Relaxed structures: F-43m ZnSe(111)A on Fddd RuAl2(001)

4 cells of ZnSe(111)A on 3 of RuAl2(001), with [1-10] along [010]; the film is strained by +2.0% and −0.2% in the plane and −0.4% along its normal. The learned potential PET-MAD placed the film on the substrate, for up to three pairs of terminations. DFT then relaxed up to 6 Å on each side of the interface, with the rest of the substrate held and the rest of the film rigid, and the same atoms of each slab alone.

The interface (66 Al, 33 Ru, 28 Se and 28 Zn atoms), relaxed in r2SCAN+rVV10:
155
Lattice="6.8574 4.0471 0 -7.0114 4.0471 0 0 0 60.48" pbc="T T F"
Al -1.258 3.387 7.561
Al 3.365 3.387 7.561
Al -3.526 4.701 7.565
Al 1.097 4.701 7.565
Al 5.72 4.701 7.565
Al 0.976 7.434 7.561
Ru 1.117 2.02 7.763
Ru -1.272 6.067 7.763
Ru 3.351 6.067 7.763
Al -4.659 2.719 9.829
Al -0.036 2.719 9.829
Al 4.587 2.719 9.829
Al -4.752 5.369 9.831
Al -0.129 5.369 9.831
Al 4.494 5.369 9.831
Ru -2.391 4.043 9.908
Ru 2.232 4.043 9.908
Ru -0.156 8.09 9.908
Al -0.057 1.334 12.036
Al -2.333 2.709 12.036
Al 2.29 2.709 12.036
Al -2.446 5.381 12.036
Al 2.177 5.381 12.036
Al -0.098 6.756 12.036
Ru -4.701 4.045 12.066
Ru -0.078 4.045 12.066
Ru 4.545 4.045 12.066
Al 1.172 0.692 14.227
Ru -1.194 2.023 14.227
Ru 3.429 2.024 14.227
Al -3.56 3.356 14.227
Al 1.063 3.356 14.227
Al 5.686 3.356 14.227
Al -1.217 4.739 14.227
Al 3.406 4.739 14.227
Ru 1.04 6.071 14.227
Al -1.14 0.692 16.42
Ru -3.506 2.024 16.42
Ru 1.117 2.023 16.42
Al -1.249 3.356 16.42
Al 3.374 3.356 16.42
Al -3.528 4.739 16.42
Al 1.095 4.739 16.42
Ru -1.271 6.071 16.42
Al 0.986 7.403 16.42
Ru 0 0 18.613
Al 2.257 1.332 18.613
Al -4.646 2.715 18.613
Al -0.023 2.715 18.613
Al 4.6 2.715 18.613
Ru -2.389 4.047 18.613
Ru 2.234 4.047 18.613
Al -0.131 5.379 18.613
Al 4.492 5.379 18.613
Al -0.054 1.332 20.806
Al -2.334 2.715 20.806
Al 2.289 2.715 20.806
Ru -4.7 4.047 20.806
Ru -0.077 4.047 20.806
Ru 4.546 4.047 20.806
Al -2.443 5.379 20.806
Al 2.18 5.379 20.806
Al -0.1 6.762 20.806
Al 1.172 0.692 22.999
Ru -1.194 2.023 22.999
Ru 3.429 2.024 22.999
Al -3.56 3.356 22.999
Al 1.063 3.356 22.999
Al 5.686 3.356 22.999
Al -1.217 4.739 22.999
Al 3.406 4.739 22.999
Ru 1.04 6.071 22.999
Al -1.148 0.694 25.221
Ru -3.504 2.022 25.185
Ru 1.116 2.02 25.18
Al -1.245 3.348 25.196
Al 3.368 3.352 25.184
Al -3.518 4.74 25.188
Al 1.09 4.747 25.198
Ru -1.268 6.072 25.18
Al 0.99 7.401 25.215
Al -4.639 2.698 27.439
Al -0.016 2.685 27.393
Al 4.585 2.735 27.378
Ru -2.398 4.03 27.363
Ru 2.256 4.062 27.355
Al -4.744 5.35 27.378
Al -0.131 5.418 27.406
Ru -0.158 8.087 27.391
Al 4.493 5.397 27.461
Al 2.029 2.821 29.491
Ru -0.072 4.027 29.472
Al -2.147 5.295 29.505
Ru 4.552 4.021 29.587
Ru -4.731 4.077 29.571
Al -0.119 1.292 29.717
Al 2.184 5.391 29.717
Al -2.348 2.724 29.756
Al -0.036 6.814 29.761
Se -3.651 5.952 31.139
Zn 0.272 3.769 31.943
Zn 5.133 4.788 32.075
Zn -5.396 3.772 32.223
Se 0.266 1.639 33.227
Se 0.119 5.838 33.303
Se -3.181 3.536 33.362
Zn -2.308 5.783 33.405
Se 3.482 3.82 33.536
Zn 0.277 1.707 35.738
Zn -3.235 3.705 35.785
Zn 0.229 5.746 35.784
Zn 3.731 3.761 35.907
Se 2.605 1.692 36.607
Se -0.901 3.716 36.607
Se 6.034 3.716 36.607
Se 2.528 5.739 36.607
Zn 2.598 1.705 39.053
Zn -0.908 3.728 39.053
Zn 6.026 3.728 39.053
Zn 2.521 5.752 39.053
Se -2.018 1.692 39.852
Se -5.524 3.716 39.852
Se 1.411 3.716 39.852
Se -2.095 5.739 39.852
Zn -2.025 1.705 42.299
Zn -5.531 3.728 42.299
Zn 1.403 3.728 42.299
Zn -2.102 5.752 42.299
Se 0.294 1.692 43.097
Se -3.212 3.716 43.097
Se 3.722 3.716 43.097
Se 0.217 5.739 43.097
Zn 0.286 1.705 45.544
Zn -3.22 3.728 45.544
Zn 3.715 3.728 45.544
Zn 0.209 5.752 45.544
Se 2.605 1.692 46.343
Se -0.901 3.716 46.343
Se 6.034 3.716 46.343
Se 2.528 5.739 46.343
Zn 2.602 1.674 48.792
Zn -0.894 3.711 48.78
Zn 6.059 3.714 48.792
Zn 2.521 5.757 48.791
Se -2.014 1.66 49.592
Se -5.509 3.7 49.567
Se 1.443 3.7 49.594
Se -2.087 5.734 49.596
Zn -1.762 2.101 51.971
Zn -5.504 3.698 52.02
Zn 0.947 3.696 51.973
Zn -1.807 5.266 51.966
Se 0.34 1.63 52.971
Se -3.228 3.672 52.986
Se 0.277 5.738 52.98

The strained slab of F-43m ZnSe(111)A alone (28 Se and 28 Zn atoms), relaxed in r2SCAN+rVV10:
56
Lattice="6.8574 4.0471 0 -7.0114 4.0471 0 0 0 35.84" pbc="T T F"
Se 2.606 1.704 6.851
Zn 1.559 3.473 8.375
Zn -5.407 3.969 8.36
Zn -2.368 5.766 8.37
Se 0.215 5.747 8.909
Zn -2.036 1.738 9.268
Se 0.277 1.695 9.489
Se -3.216 3.725 9.49
Se 3.732 3.742 9.491
Zn 0.227 5.739 11.538
Zn 0.293 1.698 11.908
Zn -3.202 3.717 11.907
Zn 3.734 3.729 11.909
Se 2.621 1.682 12.61
Se -0.885 3.706 12.61
Se 6.05 3.706 12.61
Se 2.544 5.729 12.61
Zn 2.614 1.695 15.057
Zn -0.892 3.718 15.057
Zn 6.043 3.718 15.057
Zn 2.537 5.742 15.057
Se -2.002 1.682 15.855
Se -5.507 3.706 15.855
Se 1.427 3.706 15.855
Se -2.079 5.729 15.855
Zn -2.009 1.695 18.302
Zn -5.515 3.718 18.302
Zn 1.42 3.718 18.302
Zn -2.086 5.742 18.302
Se 0.31 1.682 19.1
Se -3.196 3.706 19.1
Se 3.739 3.706 19.1
Se 0.233 5.729 19.1
Zn 0.302 1.695 21.547
Zn -3.203 3.718 21.547
Zn 3.731 3.718 21.547
Zn 0.225 5.742 21.547
Se 2.621 1.682 22.346
Se -0.885 3.706 22.346
Se 6.05 3.706 22.346
Se 2.544 5.729 22.346
Zn 2.618 1.664 24.796
Zn -0.878 3.701 24.783
Zn 6.075 3.704 24.796
Zn 2.537 5.747 24.794
Se -1.998 1.65 25.595
Se -5.493 3.69 25.57
Se 1.459 3.69 25.597
Se -2.071 5.724 25.6
Zn -1.746 2.091 27.974
Zn -5.488 3.688 28.023
Zn 0.963 3.686 27.976
Zn -1.791 5.256 27.969
Se 0.357 1.62 28.974
Se -3.212 3.662 28.989
Se 0.293 5.728 28.983

The interface (66 Al, 33 Ru, 28 Se and 28 Zn atoms), relaxed in r2SCAN+rVV10:
155
Lattice="6.8574 4.0471 0 -7.0114 4.0471 0 0 0 60.48" pbc="T T F"
Al -1.258 3.387 7.44
Al 3.365 3.387 7.44
Al -3.526 4.701 7.443
Al 1.097 4.701 7.443
Al 5.72 4.701 7.443
Al 0.976 7.434 7.44
Ru 1.117 2.02 7.642
Ru -1.272 6.067 7.642
Ru 3.351 6.067 7.642
Al -4.659 2.719 9.707
Al -0.036 2.719 9.707
Al 4.587 2.719 9.707
Al -4.752 5.369 9.709
Al -0.129 5.369 9.709
Al 4.494 5.369 9.709
Ru -2.391 4.043 9.786
Ru 2.232 4.043 9.786
Ru -0.156 8.09 9.786
Al -0.057 1.334 11.914
Al -2.333 2.709 11.914
Al 2.29 2.709 11.914
Ru -4.701 4.045 11.944
Ru -0.078 4.045 11.944
Ru 4.545 4.045 11.944
Al -2.446 5.381 11.914
Al 2.177 5.381 11.914
Al -0.098 6.756 11.914
Al 1.172 0.692 14.105
Ru -1.194 2.023 14.105
Ru 3.429 2.024 14.105
Al -3.56 3.356 14.105
Al 1.063 3.356 14.105
Al 5.686 3.356 14.105
Al -1.217 4.739 14.105
Al 3.406 4.739 14.105
Ru 1.04 6.071 14.105
Al -1.14 0.692 16.298
Ru -3.506 2.024 16.298
Ru 1.117 2.023 16.298
Al -1.249 3.356 16.298
Al 3.374 3.356 16.298
Al -3.528 4.739 16.298
Al 1.095 4.739 16.298
Ru -1.271 6.071 16.298
Al 0.986 7.403 16.298
Ru 0 0 18.491
Al 2.257 1.332 18.491
Al -4.646 2.715 18.491
Al -0.023 2.715 18.491
Al 4.6 2.715 18.491
Ru -2.389 4.047 18.491
Ru 2.234 4.047 18.491
Al -0.131 5.379 18.491
Al 4.492 5.379 18.491
Al -0.054 1.332 20.684
Al -2.334 2.715 20.684
Al 2.289 2.715 20.684
Ru -4.7 4.047 20.684
Ru -0.077 4.047 20.684
Ru 4.546 4.047 20.684
Al -2.443 5.379 20.684
Al 2.18 5.379 20.684
Al -0.1 6.762 20.684
Al 1.172 0.692 22.877
Ru -1.194 2.023 22.877
Ru 3.429 2.024 22.877
Al -3.56 3.356 22.877
Al 1.063 3.356 22.877
Al 5.686 3.356 22.877
Al -1.217 4.739 22.877
Al 3.406 4.739 22.877
Ru 1.04 6.071 22.877
Al -1.144 0.685 25.064
Ru 1.109 2.026 25.071
Al -1.263 3.356 25.055
Al 3.359 3.364 25.07
Al -3.538 4.746 25.069
Al 1.076 4.739 25.082
Ru -1.274 6.072 25.065
Ru 3.341 6.067 25.068
Al 0.985 7.403 25.073
Al -0.05 2.742 27.248
Ru -2.381 4.047 27.233
Al 2.236 1.343 27.27
Al -4.656 2.687 27.275
Al 4.586 2.711 27.255
Ru 2.207 4.037 27.282
Ru 6.838 4.035 27.262
Al -0.149 5.396 27.3
Al 4.489 5.373 27.25
Al -0.048 1.304 29.394
Al -2.427 2.734 29.433
Ru -4.697 4.04 29.358
Ru 4.503 4.057 29.421
Al 2.25 2.734 29.54
Ru -0.124 4.034 29.51
Al -2.468 5.361 29.455
Al 2.163 5.352 29.565
Al -0.128 6.769 29.57
Zn 0.331 2.411 31.692
Zn -3.568 3.999 31.678
Se 6.008 4.15 31.665
Zn 3.455 4.213 31.747
Se -1.103 4.298 32.169
Se 2.185 6.088 32.604
Se 2.525 2.105 32.695
Zn -0.821 4.141 34.639
Zn 2.549 6.085 34.924
Zn 2.541 2.138 35.067
Zn 5.999 4.112 35.273
Se -1.984 2.142 35.68
Se -2.095 6.068 35.693
Se -5.518 4.076 35.751
Se 1.357 4.125 35.775
Zn -2.03 2.061 38.177
Zn -5.536 4.084 38.177
Zn 1.398 4.084 38.177
Zn -2.107 6.108 38.177
Se 0.289 2.048 38.976
Se -3.217 4.072 38.976
Se 3.717 4.072 38.976
Se 0.212 6.095 38.976
Zn 0.281 2.061 41.422
Zn -3.224 4.084 41.422
Zn 3.71 4.084 41.422
Zn 0.204 6.108 41.422
Se 2.6 2.048 42.221
Se -0.906 4.072 42.221
Se 6.029 4.072 42.221
Se 2.523 6.095 42.221
Zn 2.593 2.061 44.668
Zn -0.913 4.084 44.668
Zn 6.021 4.084 44.668
Zn 2.516 6.108 44.668
Se -2.023 2.048 45.466
Se -5.529 4.072 45.466
Se 1.406 4.072 45.466
Se -2.1 6.095 45.466
Zn -2.03 2.061 47.913
Zn -5.536 4.084 47.913
Zn 1.398 4.084 47.913
Zn -2.107 6.108 47.913
Se 3.72 4.064 48.408
Se 0.29 2.046 48.787
Se -3.216 4.068 48.787
Se 0.215 6.094 48.788
Zn 3.728 4.036 50.694
Zn 0.221 2.169 51.302
Zn -3.06 4.053 51.296
Zn 0.153 5.956 51.3
Se 2.661 2.112 52.006
Se 5.945 4.052 51.997
Se 2.602 5.963 51.988
Se -0.892 4.05 52.299
Zn 3.734 4.062 53.071

The strained slab of F-43m ZnSe(111)A alone (28 Se and 28 Zn atoms), relaxed in r2SCAN+rVV10:
56
Lattice="6.8574 4.0471 0 -7.0114 4.0471 0 0 0 34.56" pbc="T T F"
Zn 0.025 2.129 6.938
Zn -3.236 4.005 6.934
Zn 3.689 4.296 6.94
Se 2.508 2.109 7.044
Se 6.022 3.988 6.998
Se -0.899 4.296 7.007
Se 2.236 6.149 7.004
Zn 5.956 4.111 9.449
Zn 2.522 2.098 9.532
Zn -0.979 4.13 9.453
Zn 2.433 6.145 9.451
Se -2.094 2.082 10.28
Se -5.602 4.102 10.293
Se 1.334 4.108 10.295
Se -2.165 6.129 10.294
Zn -2.081 2.073 12.733
Zn -5.587 4.096 12.733
Zn 1.348 4.096 12.733
Zn -2.158 6.12 12.733
Se 0.238 2.06 13.531
Se -3.268 4.084 13.531
Se 3.667 4.084 13.531
Se 0.161 6.107 13.531
Zn 0.23 2.073 15.978
Zn -3.275 4.096 15.978
Zn 3.659 4.096 15.978
Zn 0.153 6.12 15.978
Se 2.549 2.06 16.777
Se -0.957 4.084 16.777
Se 5.978 4.084 16.777
Se 2.472 6.107 16.777
Zn 2.542 2.073 19.223
Zn -0.964 4.096 19.223
Zn 5.971 4.096 19.223
Zn 2.465 6.12 19.223
Se -2.074 2.06 20.022
Se -5.579 4.084 20.022
Se 1.355 4.084 20.022
Se -2.151 6.107 20.022
Zn -2.081 2.073 22.469
Zn -5.587 4.096 22.469
Zn 1.348 4.096 22.469
Zn -2.158 6.12 22.469
Se 3.669 4.076 22.964
Se 0.239 2.058 23.343
Se -3.267 4.08 23.343
Se 0.164 6.105 23.344
Zn 3.677 4.047 25.25
Zn 0.17 2.181 25.857
Zn -3.111 4.064 25.852
Zn 0.102 5.967 25.855
Se 2.551 5.975 26.544
Se 2.611 2.124 26.562
Se 5.895 4.064 26.553
Se -0.942 4.062 26.855
Zn 3.684 4.074 27.626
